Relaxed surfaces of AlTi15O32 (Cmmm)

Miller indices refer to the conventional cell with roughly a = 12.9 Å, b = 12.9 Å, c = 5.9 Å. A slab's termination, or an adsorbate's site, needn't be the most stable one. Unless it was free, the lattice is the bulk crystal's, which may come from another functional.

A (110) slab (1 Al, 32 O and 15 Ti atoms), relaxed in r2SCAN with the first 16 atoms held:
48
Lattice="5.8999 0 0 0 9.1672 0 0 0 23.3768" pbc="T T F"
Ti 1.461 2.275 10.562
Ti 4.439 2.275 10.562
Ti 1.472 6.921 10.587
Ti 4.428 6.921 10.587
O 0 5.977 11.447
O 0 1.374 11.463
O 2.95 1.386 11.45
O 2.95 5.986 11.453
O 1.476 3.687 11.94
O 4.424 3.687 11.94
O 1.445 8.278 11.945
O 4.455 8.278 11.945
Al 0 0 12.835
Ti 2.95 0 12.835
Ti 0 4.584 12.835
Ti 2.95 4.584 12.835
O 1.473 4.039 7.342
O 4.427 4.039 7.342
O 1.476 8.614 7.305
O 4.424 8.614 7.305
Ti 0 4.538 8.32
Ti 2.95 4.535 8.331
Ti 0 9.106 8.283
Ti 2.95 9.107 8.287
O 1.476 1.114 9.088
O 4.424 1.114 9.088
O 1.475 5.71 9.117
O 4.425 5.71 9.117
O 0 3.287 9.692
O 2.95 3.288 9.687
O 0 7.888 9.662
O 2.95 7.896 9.674
O 1.423 0.97 13.69
O 4.477 0.97 13.69
O 1.478 5.576 13.717
O 4.422 5.576 13.717
O 0 7.969 14.249
O 0 3.386 14.265
O 2.95 3.373 14.262
O 2.95 8.007 14.273
Ti 1.47 2.179 15.055
Ti 4.43 2.179 15.055
Ti 1.456 6.841 15.073
Ti 4.444 6.841 15.073
O 2.95 1.667 16.019
O 0 1.712 16.051
O 0 6.326 16.067
O 2.95 6.381 16.057

A (110) slab (1 Al, 32 O and 15 Ti atoms), relaxed in r2SCAN with the first 24 atoms held:
48
Lattice="5.8999 0 0 0 9.1672 0 0 0 23.3768" pbc="T T F"
O 1.473 4.039 6.092
O 4.427 4.039 6.092
O 1.476 8.614 6.055
O 4.424 8.614 6.055
Ti 0 9.106 7.033
Ti 2.95 9.107 7.037
Ti 0 4.538 7.07
Ti 2.95 4.535 7.081
O 1.476 1.114 7.838
O 4.424 1.114 7.838
O 1.475 5.71 7.867
O 4.425 5.71 7.867
O 0 3.287 8.442
O 2.95 3.288 8.437
O 0 7.888 8.412
O 2.95 7.896 8.424
Ti 1.461 2.275 9.312
Ti 4.439 2.275 9.312
Ti 1.472 6.921 9.337
Ti 4.428 6.921 9.337
O 0 1.374 10.213
O 2.95 1.386 10.2
O 0 5.977 10.197
O 2.95 5.986 10.203
O 1.437 8.312 10.734
O 4.463 8.312 10.734
O 1.475 3.712 10.759
O 4.425 3.712 10.759
Al 0 0.025 11.63
Ti 2.95 9.077 11.584
Ti 0 4.535 11.665
Ti 2.95 4.531 11.662
O 1.429 0.968 12.475
O 4.471 0.968 12.475
O 1.477 5.571 12.522
O 4.423 5.571 12.522
O 0 7.969 13.037
O 0 3.361 13.086
O 2.95 3.351 13.085
O 2.95 7.992 13.06
Ti 1.472 2.132 13.862
Ti 4.428 2.132 13.862
Ti 1.454 6.836 13.869
Ti 4.446 6.836 13.869
O 2.95 1.612 14.819
O 0 1.652 14.846
O 0 6.329 14.868
O 2.95 6.385 14.855

A (110) slab (1 Al, 32 O and 15 Ti atoms), relaxed in r2SCAN with the first 24 atoms held:
48
Lattice="5.8999 0 0 0 9.1672 0 0 0 23.3768" pbc="T T F"
O 0 1.712 6.076
O 2.95 1.667 6.108
O 0 6.326 6.059
O 2.95 6.381 6.07
Ti 1.47 2.179 7.071
Ti 4.43 2.179 7.071
Ti 1.456 6.841 7.054
Ti 4.444 6.841 7.054
O 0 3.386 7.861
O 2.95 3.373 7.864
O 0 7.969 7.878
O 2.95 8.007 7.854
O 1.423 0.97 8.437
O 4.477 0.97 8.437
O 1.478 5.576 8.41
O 4.422 5.576 8.41
Al 0 0 9.292
Ti 2.95 0 9.292
Ti 0 4.584 9.292
Ti 2.95 4.584 9.292
O 1.476 3.687 10.187
O 4.424 3.687 10.187
O 1.445 8.278 10.182
O 4.455 8.278 10.182
O 0 1.375 10.722
O 2.95 1.42 10.74
O 0 6.016 10.735
O 2.95 6.026 10.727
Ti 1.463 2.228 11.618
Ti 4.437 2.228 11.618
Ti 1.473 6.889 11.582
Ti 4.427 6.889 11.582
O 0 3.278 12.472
O 2.95 3.281 12.483
O 0 7.888 12.509
O 2.95 7.896 12.498
O 1.475 5.696 13.048
O 4.425 5.696 13.048
O 1.475 1.097 13.094
O 4.425 1.097 13.094
Ti 0 4.516 13.844
Ti 2.95 4.514 13.838
Ti 0 9.078 13.897
Ti 2.95 9.08 13.894
O 1.472 4.021 14.824
O 4.428 4.021 14.824
O 1.476 8.584 14.871
O 4.424 8.584 14.871

A (110) slab with F added as an adsorbate (2 Al, 1 F, 64 O and 30 Ti atoms), relaxed in r2SCAN with the first 48 atoms held:
97
Lattice="5.8999 9.1672 0 -5.8999 9.1672 0 0 0 23.3768" pbc="T T F"
O -1.473 4.039 6.092
O 1.473 4.039 6.092
O -4.424 8.614 6.055
O -1.476 8.614 6.055
O 1.476 8.614 6.055
O 4.424 8.614 6.055
O -1.473 13.206 6.092
O 1.473 13.206 6.092
Ti -2.95 9.107 7.037
Ti 0 9.106 7.033
Ti 2.95 9.107 7.037
Ti 0 18.273 7.033
Ti 0 4.538 7.07
Ti -2.95 13.702 7.081
Ti 0 13.705 7.07
Ti 2.95 13.702 7.081
O -4.424 10.281 7.838
O -1.476 10.281 7.838
O 1.476 10.281 7.838
O 4.424 10.281 7.838
O -1.475 5.71 7.867
O 1.475 5.71 7.867
O -1.475 14.877 7.867
O 1.475 14.877 7.867
O 0 3.287 8.442
O -2.95 7.896 8.424
O 0 7.888 8.412
O 2.95 7.896 8.424
O -2.95 12.455 8.437
O 0 12.454 8.442
O 2.95 12.455 8.437
O 0 17.056 8.412
Ti -1.461 2.275 9.312
Ti 1.461 2.275 9.312
Ti -4.428 6.921 9.337
Ti -1.472 6.921 9.337
Ti 1.472 6.921 9.337
Ti 4.428 6.921 9.337
Ti -1.461 11.442 9.312
Ti 1.461 11.442 9.312
O 0 1.374 10.213
O -2.95 5.986 10.203
O 0 5.977 10.197
O 2.95 5.986 10.203
O 0 10.541 10.213
O -2.95 10.553 10.2
O 2.95 10.553 10.2
O 0 15.144 10.197
O 1.452 3.717 10.745
O -1.452 12.884 10.745
O -1.478 3.716 10.796
O -4.419 8.281 10.818
O -1.481 8.281 10.818
O 1.428 8.312 10.75
O 4.472 8.312 10.75
O 1.478 12.883 10.796
Ti -2.95 9.205 11.49
Ti 2.95 9.075 11.561
Al 0.014 9.187 11.65
Al 5.886 9.187 11.65
Ti -0.007 4.529 11.672
Ti -2.95 13.657 11.661
Ti 0.007 13.696 11.672
Ti 2.95 13.737 11.698
O -4.543 10.201 12.408
O -1.357 10.201 12.408
O 1.498 5.543 12.544
O -1.472 5.609 12.542
O 1.456 10.139 12.481
O 4.443 10.139 12.481
O -1.498 14.711 12.544
O 1.472 14.777 12.542
O 2.95 7.951 13.048
O -2.95 12.377 12.962
O 0.038 3.331 13.118
O 0.018 7.97 13.094
O -0.038 12.498 13.118
O 2.95 12.529 13.113
O -0.018 17.138 13.094
O -2.95 8.484 13.377
Ti 1.491 6.82 13.86
Ti -1.348 6.858 13.92
Ti -4.441 11.248 13.871
Ti -1.459 11.248 13.871
Ti 1.477 11.292 13.854
Ti 4.423 11.292 13.854
Ti -1.491 15.987 13.86
Ti 1.348 16.025 13.92
O -2.95 9.606 14.255
O 0.02 1.59 14.837
O -2.95 6.539 14.795
O -0.02 10.757 14.837
O 2.95 10.773 14.823
O 0.018 6.261 14.887
O 2.95 6.386 14.892
O -0.018 15.428 14.887
F -2.95 11.634 15.209

A (110) slab with F added as an adsorbate (2 Al, 1 F, 64 O and 30 Ti atoms), relaxed in r2SCAN with the first 48 atoms held:
97
Lattice="5.8999 9.1672 0 -5.8999 9.1672 0 0 0 23.3768" pbc="T T F"
O -1.473 4.039 6.092
O 1.473 4.039 6.092
O -4.424 8.614 6.055
O -1.476 8.614 6.055
O 1.476 8.614 6.055
O 4.424 8.614 6.055
O -1.473 13.206 6.092
O 1.473 13.206 6.092
Ti -2.95 9.107 7.037
Ti 0 9.106 7.033
Ti 2.95 9.107 7.037
Ti 0 18.273 7.033
Ti 0 4.538 7.07
Ti -2.95 13.702 7.081
Ti 0 13.705 7.07
Ti 2.95 13.702 7.081
O -4.424 10.281 7.838
O -1.476 10.281 7.838
O 1.476 10.281 7.838
O 4.424 10.281 7.838
O -1.475 5.71 7.867
O 1.475 5.71 7.867
O -1.475 14.877 7.867
O 1.475 14.877 7.867
O 0 3.287 8.442
O -2.95 7.896 8.424
O 0 7.888 8.412
O 2.95 7.896 8.424
O -2.95 12.455 8.437
O 0 12.454 8.442
O 2.95 12.455 8.437
O 0 17.056 8.412
Ti -1.461 2.275 9.312
Ti 1.461 2.275 9.312
Ti -4.428 6.921 9.337
Ti -1.472 6.921 9.337
Ti 1.472 6.921 9.337
Ti 4.428 6.921 9.337
Ti -1.461 11.442 9.312
Ti 1.461 11.442 9.312
O 0 1.374 10.213
O -2.95 5.986 10.203
O 0 5.977 10.197
O 2.95 5.986 10.203
O 0 10.541 10.213
O -2.95 10.553 10.2
O 2.95 10.553 10.2
O 0 15.144 10.197
O -4.452 8.319 10.74
O -1.448 8.319 10.74
O -1.473 3.71 10.762
O 1.478 3.712 10.769
O 1.455 8.311 10.763
O 4.445 8.311 10.763
O -1.478 12.88 10.769
O 1.473 12.877 10.762
Al 0.009 0.06 11.602
Ti -2.95 9.084 11.587
Ti 2.95 9.106 11.585
Al -0.009 9.227 11.602
Ti -0.003 4.527 11.657
Ti -2.95 13.701 11.664
Ti 0.003 13.694 11.657
Ti 2.95 13.696 11.661
O -1.481 5.576 12.525
O 1.475 5.596 12.517
O -4.462 10.147 12.471
O -1.438 10.147 12.471
O 1.428 10.14 12.478
O 4.472 10.14 12.478
O 1.481 14.743 12.525
O -1.475 14.763 12.517
O -0.032 7.977 13.005
O 0.032 17.144 13.005
O 0.001 3.376 13.094
O -2.95 7.971 13.101
O -2.95 12.544 13.098
O -0.001 12.543 13.094
O 2.95 12.525 13.082
O 2.95 7.994 13.157
Ti 1.325 6.948 13.729
Ti -1.325 16.116 13.729
Ti -1.496 6.809 13.881
Ti -4.427 11.307 13.859
Ti -1.473 11.307 13.859
Ti 1.471 11.307 13.863
Ti 4.429 11.307 13.863
Ti 1.496 15.976 13.881
O 0.001 1.65 14.841
O 0.021 6.351 14.843
O -2.95 10.788 14.819
O -0.001 10.817 14.841
O 2.95 10.798 14.824
O -0.021 15.518 14.843
O -2.95 6.289 14.871
O 2.95 6.676 14.993
F 2.95 5.522 15.84

A (110) slab (2 Al, 64 O and 30 Ti atoms), relaxed in r2SCAN with the first 48 atoms held:
96
Lattice="5.8999 9.1672 0 -5.8999 9.1672 0 0 0 23.3768" pbc="T T F"
O -1.473 4.039 6.092
O 1.473 4.039 6.092
O -4.424 8.614 6.055
O -1.476 8.614 6.055
O 1.476 8.614 6.055
O 4.424 8.614 6.055
O -1.473 13.206 6.092
O 1.473 13.206 6.092
Ti -2.95 9.107 7.037
Ti 0 9.106 7.033
Ti 2.95 9.107 7.037
Ti 0 18.273 7.033
Ti 0 4.538 7.07
Ti -2.95 13.702 7.081
Ti 0 13.705 7.07
Ti 2.95 13.702 7.081
O -4.424 10.281 7.838
O -1.476 10.281 7.838
O 1.476 10.281 7.838
O 4.424 10.281 7.838
O -1.475 5.71 7.867
O 1.475 5.71 7.867
O -1.475 14.877 7.867
O 1.475 14.877 7.867
O 0 3.287 8.442
O -2.95 7.896 8.424
O 0 7.888 8.412
O 2.95 7.896 8.424
O -2.95 12.455 8.437
O 0 12.454 8.442
O 2.95 12.455 8.437
O 0 17.056 8.412
Ti -1.461 2.275 9.312
Ti 1.461 2.275 9.312
Ti -4.428 6.921 9.337
Ti -1.472 6.921 9.337
Ti 1.472 6.921 9.337
Ti 4.428 6.921 9.337
Ti -1.461 11.442 9.312
Ti 1.461 11.442 9.312
O 0 1.374 10.213
O -2.95 5.986 10.203
O 0 5.977 10.197
O 2.95 5.986 10.203
O 0 10.541 10.213
O -2.95 10.553 10.2
O 2.95 10.553 10.2
O 0 15.144 10.197
O -1.482 3.738 10.796
O 1.507 3.707 10.822
O -4.414 8.262 10.84
O -1.486 8.262 10.84
O 1.442 8.299 10.753
O 4.458 8.299 10.753
O -1.507 12.874 10.822
O 1.482 12.905 10.796
Ti -2.95 9.199 11.502
Ti -0.033 4.579 11.643
Ti 2.95 4.606 11.634
Ti 2.95 9.098 11.573
Al 0.035 9.181 11.631
Al 5.865 9.181 11.631
Ti 0.033 13.746 11.643
Ti 2.95 13.747 11.727
O -4.573 10.243 12.318
O -1.327 10.243 12.318
O -1.469 5.642 12.541
O 1.463 10.147 12.484
O 4.437 10.147 12.484
O 1.469 14.809 12.541
O 1.499 5.568 12.559
O -1.499 14.735 12.559
O -0.024 3.36 13.075
O 0.029 8.002 13.104
O 2.95 7.962 13.066
O 0.024 12.527 13.075
O 2.95 12.541 13.137
O -0.029 17.17 13.104
O -2.95 12.464 13.396
O -2.95 8.709 13.456
Ti 1.388 2.164 13.697
Ti -1.388 11.331 13.697
Ti 1.498 6.848 13.878
Ti 4.402 6.848 13.878
Ti -1.335 6.909 13.921
Ti 1.485 11.292 13.873
Ti 4.414 11.292 13.873
Ti 1.335 16.076 13.921
O -2.95 9.926 14.257
O 0.044 1.655 14.825
O -2.95 6.612 14.757
O -0.044 10.822 14.825
O 2.95 10.766 14.847
O 0.01 6.29 14.897
O 2.95 6.41 14.919
O -0.01 15.457 14.897
